Relaxed structures: Rh10GeAs4

In Rh10GeAs4, one Rh atom in 30 (site 4 of 5) was replaced by Co or Ag. All runs used one cell of 45 atoms, in which the atoms and the lattice relaxed.

Rh10GeAs4 (C2/m), relaxed in r2SCAN:
{"group": "C2/m", "cell": {"a": 6.969, "b": 4.022, "c": 16.615, "beta": 98.05}, "sites": [["As", "4i", 0.1001, 0.5, 0.8008], ["As", "4i", 0.1999, 0, 0.6], ["Ge", "2a", 0, 0, 0], ["Rh", "4i", 0.05, 0.5, 0.6502], ["Rh", "4i", 0.0507, 0, 0.1517], ["Rh", "4i", 0.1496, 0.5, 0.9488], ["Rh", "4i", 0.1501, 0, 0.4501], ["Rh", "4i", 0.2496, 0, 0.7492]]}

Rh10GeAs4 (C2/m), relaxed in PBEsol:
{"group": "C2/m", "cell": {"a": 6.936, "b": 4.004, "c": 16.536, "beta": 98.05}, "sites": [["As", "4i", 0.1001, 0.5, 0.8007], ["As", "4i", 0.1999, 0, 0.6], ["Ge", "2a", 0, 0, 0], ["Rh", "4i", 0.05, 0.5, 0.6501], ["Rh", "4i", 0.0508, 0, 0.1518], ["Rh", "4i", 0.1496, 0.5, 0.9487], ["Rh", "4i", 0.1501, 0, 0.4501], ["Rh", "4i", 0.2496, 0, 0.7491]]}

Rh10GeAs4 (C2/m), relaxed in HSE06:
{"group": "C2/m", "cell": {"a": 6.927, "b": 3.997, "c": 16.517, "beta": 98.02}, "sites": [["As", "4i", 0.1, 0.5, 0.8005], ["As", "4i", 0.1999, 0, 0.5999], ["Ge", "2a", 0, 0, 0], ["Rh", "4i", 0.0499, 0.5, 0.65], ["Rh", "4i", 0.0509, 0, 0.1522], ["Rh", "4i", 0.1495, 0.5, 0.9484], ["Rh", "4i", 0.1501, 0, 0.4501], ["Rh", "4i", 0.2496, 0, 0.749]]}

Co substituting for Rh (site 4 of 5) in Rh10GeAs4 (C2/m), 1 in 30, relaxed in r2SCAN:
45
Lattice="-6.0277 3.4792 -0.0002 6.0285 3.4806 0.0004 -2.0103 -1.1606 -16.4085" pbc="T T T"
Ge -2.01 -1.122 -16.391
Ge -3.985 2.3 -16.391
Ge -0.034 2.3 -16.391
Co -2.01 1.16 -15.56
Rh 2.009 1.16 -15.572
Rh 0 4.64 -15.572
Rh -4.002 2.308 -13.941
Rh -0.02 2.308 -13.941
Rh 4.017 2.341 -13.941
As -2.011 1.159 -13.2
As 2.008 1.159 -13.15
As -0.001 4.639 -13.15
Rh -6.025 3.476 -12.313
Rh -2.01 3.483 -12.313
Rh 2.005 3.477 -12.312
Rh -2.01 1.159 -10.699
Rh 2.008 1.159 -10.677
Rh -0.001 4.639 -10.677
As -0.004 0.001 -9.856
As -2.01 3.475 -9.856
As 2.012 3.482 -9.856
Rh -4.019 2.319 -9.029
Rh -0.001 2.319 -9.029
Rh 4.018 2.32 -9.029
Rh -6.027 3.479 -7.388
Rh -2.009 3.48 -7.388
Rh 2.009 3.48 -7.387
As -4.018 2.319 -6.561
As 0 2.32 -6.561
As 4.019 2.321 -6.561
Rh -2.009 1.16 -5.734
Rh 2.01 1.16 -5.734
Rh 0.001 4.64 -5.734
Rh -4.018 2.32 -4.104
Rh 0.001 2.32 -4.105
Rh 4.02 2.321 -4.104
As -2.008 1.16 -3.252
As 2.01 1.161 -3.252
As 0.001 4.64 -3.252
Rh -6.027 3.478 -2.471
Rh -2.009 3.481 -2.471
Rh 2.012 3.481 -2.471
Rh -2.004 1.163 -0.808
Rh 2.004 1.163 -0.808
Rh 0 4.634 -0.808

Co substituting for Rh (site 4 of 5) in Rh10GeAs4 (C2/m), 1 in 30, relaxed in PBEsol:
45
Lattice="-5.9993 3.4629 -0.0004 6 3.4641 0.0009 -2.0018 -1.1557 -16.3333" pbc="T T T"
Ge -2.002 -1.114 -16.316
Ge -3.965 2.287 -16.316
Ge -0.038 2.287 -16.316
Co -2.001 1.154 -15.486
Rh 1.998 1.154 -15.5
Rh -0.001 4.617 -15.5
Rh -3.986 2.298 -13.874
Rh -0.018 2.298 -13.873
Rh 3.997 2.326 -13.873
As -2.002 1.153 -13.136
As 1.998 1.153 -13.088
As -0.002 4.617 -13.088
Rh -5.999 3.46 -12.254
Rh -2.002 3.465 -12.254
Rh 1.995 3.461 -12.253
Rh -2.001 1.153 -10.649
Rh 1.998 1.154 -10.627
Rh -0.001 4.617 -10.627
As -0.005 0.001 -9.81
As -2.001 3.459 -9.81
As 2.002 3.465 -9.809
Rh -4 2.308 -8.988
Rh -0.002 2.308 -8.987
Rh 3.999 2.309 -8.987
Rh -5.999 3.462 -7.354
Rh -2 3.464 -7.354
Rh 1.999 3.463 -7.354
As -4 2.308 -6.532
As -0.001 2.309 -6.532
As 4 2.31 -6.531
Rh -2 1.154 -5.709
Rh 2 1.155 -5.708
Rh 0 4.618 -5.708
Rh -3.999 2.309 -4.087
Rh 0 2.309 -4.087
Rh 4 2.31 -4.086
As -1.999 1.155 -3.24
As 2 1.155 -3.24
As 0.001 4.618 -3.24
Rh 0.001 0 -2.462
Rh -1.999 3.464 -2.462
Rh 2.002 3.465 -2.461
Rh -1.999 1.155 -0.808
Rh 1.999 1.155 -0.808
Rh 0 4.617 -0.808

Co substituting for Rh (site 4 of 5) in Rh10GeAs4 (C2/m), 1 in 30, relaxed in HSE06:
45
Lattice="-5.9919 3.4574 0.0007 5.9937 3.4604 -0.0015 -1.9949 -1.1517 -16.308" pbc="T T T"
Ge -1.995 -1.124 -16.294
Ge -3.968 2.293 -16.294
Ge -0.02 2.294 -16.294
Co -1.994 1.154 -15.461
Rh 2.001 1.155 -15.471
Rh 0.004 4.614 -15.471
Rh -3.969 2.292 -13.852
Rh -0.022 2.293 -13.852
Rh 3.997 2.336 -13.854
As -1.996 1.153 -13.103
As 1.999 1.154 -13.067
As 0.003 4.613 -13.067
Rh -5.985 3.455 -12.235
Rh -1.995 3.465 -12.235
Rh 1.995 3.457 -12.236
Rh -1.997 1.153 -10.625
Rh 1.998 1.154 -10.61
Rh 0.002 4.612 -10.61
As -0.001 0.002 -9.795
As -1.996 3.457 -9.795
As 2.001 3.461 -9.795
Rh -3.993 2.305 -8.973
Rh 0.001 2.306 -8.973
Rh 3.997 2.308 -8.975
Rh -5.99 3.457 -7.342
Rh -1.996 3.46 -7.342
Rh 2 3.46 -7.343
As -3.993 2.306 -6.522
As 0.002 2.307 -6.523
As 3.997 2.308 -6.524
Rh -1.994 1.154 -5.702
Rh 2 1.155 -5.702
Rh 0.003 4.613 -5.702
Rh -3.992 2.306 -4.083
Rh 0.002 2.307 -4.083
Rh 3.998 2.308 -4.084
As -1.995 1.154 -3.237
As 1.999 1.155 -3.238
As 0.003 4.612 -3.238
Rh -5.99 3.455 -2.463
Rh -1.997 3.461 -2.464
Rh 2.003 3.462 -2.464
Rh -1.983 1.16 -0.807
Rh 1.984 1.161 -0.807
Rh 0.001 4.596 -0.807

Ag substituting for Rh (site 4 of 5) in Rh10GeAs4 (C2/m), 1 in 30, relaxed in r2SCAN:
45
Lattice="-6.0442 3.4884 0.0014 6.0452 3.4902 -0.0028 -2.0093 -1.1601 -16.4913" pbc="T T T"
Ag -2.009 1.166 -15.666
Rh 2.022 1.167 -15.642
Rh 0.007 4.656 -15.642
Rh -4.001 2.313 -14.001
Rh -0.021 2.314 -14.002
Rh 4.034 2.358 -14.004
As 2.019 1.165 -13.204
As 0.004 4.655 -13.204
As -2.011 1.165 -13.06
Rh -6.028 3.483 -12.343
Rh -2.011 3.506 -12.344
Rh 2.007 3.485 -12.346
Rh -2.012 1.164 -10.662
Rh 2.017 1.165 -10.713
Rh 0.003 4.653 -10.713
As -6.028 3.483 -9.879
As -2.011 3.506 -9.881
As 2.005 3.483 -9.882
Rh -4.023 2.326 -9.059
Rh 0 2.326 -9.055
Rh 4.033 2.332 -9.062
Rh -6.041 3.484 -7.416
Rh -2.017 3.493 -7.417
Rh 2.021 3.493 -7.419
As -4.027 2.327 -6.597
As 0.003 2.328 -6.595
As 4.032 2.328 -6.6
Rh -2.005 1.169 -5.775
Rh 2.01 1.169 -5.775
Rh 0.003 4.645 -5.775
Rh -4.028 2.327 -4.154
Rh 4.032 2.328 -4.157
Rh 0.002 2.327 -4.123
As -2.008 1.167 -3.303
As 2.011 1.168 -3.305
As 0.003 4.647 -3.305
Rh -6.042 3.465 -2.521
Rh -2.033 3.502 -2.522
Rh 2.039 3.503 -2.523
Rh -1.932 1.211 -0.856
Rh 1.933 1.211 -0.857
Rh 0.001 4.558 -0.857
Ge -2.136 3.56 -0.046
Ge 2.139 3.561 -0.047
Ge 0.001 6.838 -0.048

Ag substituting for Rh (site 4 of 5) in Rh10GeAs4 (C2/m), 1 in 30, relaxed in PBEsol:
45
Lattice="-6.0149 3.4717 0.0013 6.0158 3.4732 -0.0025 -2.0001 -1.1547 -16.4102" pbc="T T T"
Ag -1.999 1.16 -15.587
Rh 2.011 1.161 -15.562
Rh 0.006 4.634 -15.562
Rh -3.98 2.301 -13.932
Rh -0.023 2.302 -13.933
Rh 4.014 2.348 -13.935
As 2.009 1.16 -13.137
As 0.004 4.632 -13.137
As -2.001 1.159 -13.004
Rh -5.998 3.466 -12.283
Rh -2.001 3.49 -12.284
Rh 1.996 3.467 -12.286
Rh 2.007 1.159 -10.66
Rh 0.003 4.631 -10.66
Rh -2.003 1.159 -10.612
As -6 3.467 -9.832
As -2.002 3.487 -9.833
As 1.996 3.467 -9.834
Rh -4.004 2.315 -9.015
Rh 0 2.315 -9.012
Rh 4.014 2.321 -9.018
Rh -6.013 3.468 -7.38
Rh -2.007 3.476 -7.382
Rh 2.011 3.476 -7.383
As -4.008 2.316 -6.566
As 0.002 2.316 -6.563
As 4.013 2.317 -6.568
Rh -1.996 1.163 -5.747
Rh 2.001 1.163 -5.747
Rh 0.003 4.624 -5.747
Rh -4.008 2.315 -4.133
Rh 0.001 2.316 -4.104
Rh 4.012 2.316 -4.136
As -1.998 1.161 -3.288
As 2.002 1.162 -3.289
As 0.002 4.625 -3.289
Rh -6.013 3.449 -2.508
Rh -2.023 3.485 -2.509
Rh 2.028 3.486 -2.51
Rh -1.924 1.204 -0.851
Rh 1.925 1.205 -0.852
Rh 0.001 4.537 -0.852
Ge -2.119 3.538 -0.043
Ge 2.121 3.539 -0.044
Ge 0.001 6.813 -0.044

Ag substituting for Rh (site 4 of 5) in Rh10GeAs4 (C2/m), 1 in 30, relaxed in HSE06:
45
Lattice="-6.0084 3.4653 0.0013 6.0116 3.4708 -0.0025 -1.9987 -1.154 -16.3964" pbc="T T T"
Ag -1.997 1.158 -15.565
Rh 2.01 1.16 -15.546
Rh 0.008 4.628 -15.546
Rh -3.982 2.3 -13.909
Rh -0.017 2.302 -13.909
Rh 4.011 2.34 -13.911
As 2.007 1.159 -13.123
As 0.005 4.626 -13.123
As -2 1.157 -12.974
Rh -5.994 3.461 -12.265
Rh -1.999 3.482 -12.267
Rh 1.998 3.465 -12.268
Rh -2 1.157 -10.597
Rh 2.005 1.159 -10.647
Rh 0.004 4.625 -10.647
As -5.991 3.459 -9.82
As -1.999 3.485 -9.822
As 1.993 3.462 -9.822
Rh -3.999 2.31 -9.006
Rh 0 2.311 -9.003
Rh 4.011 2.32 -9.008
Rh -6.006 3.46 -7.374
Rh -2.005 3.472 -7.375
Rh 2.01 3.472 -7.376
As -4.004 2.311 -6.562
As 0.002 2.313 -6.558
As 4.01 2.315 -6.564
Rh -1.992 1.161 -5.744
Rh 1.998 1.163 -5.745
Rh 0.004 4.616 -5.745
Rh -4.004 2.311 -4.137
Rh 0.001 2.312 -4.101
Rh 4.009 2.315 -4.139
As -1.996 1.159 -3.29
As 2 1.162 -3.292
As 0.004 4.618 -3.292
Rh -6.006 3.441 -2.517
Rh -2.022 3.481 -2.518
Rh 2.03 3.483 -2.518
Rh -1.917 1.204 -0.86
Rh 1.92 1.206 -0.862
Rh 0.003 4.526 -0.862
Ge 0.004 6.788 -0.051
Ge -2.13 3.542 -0.049
Ge 2.135 3.544 -0.05
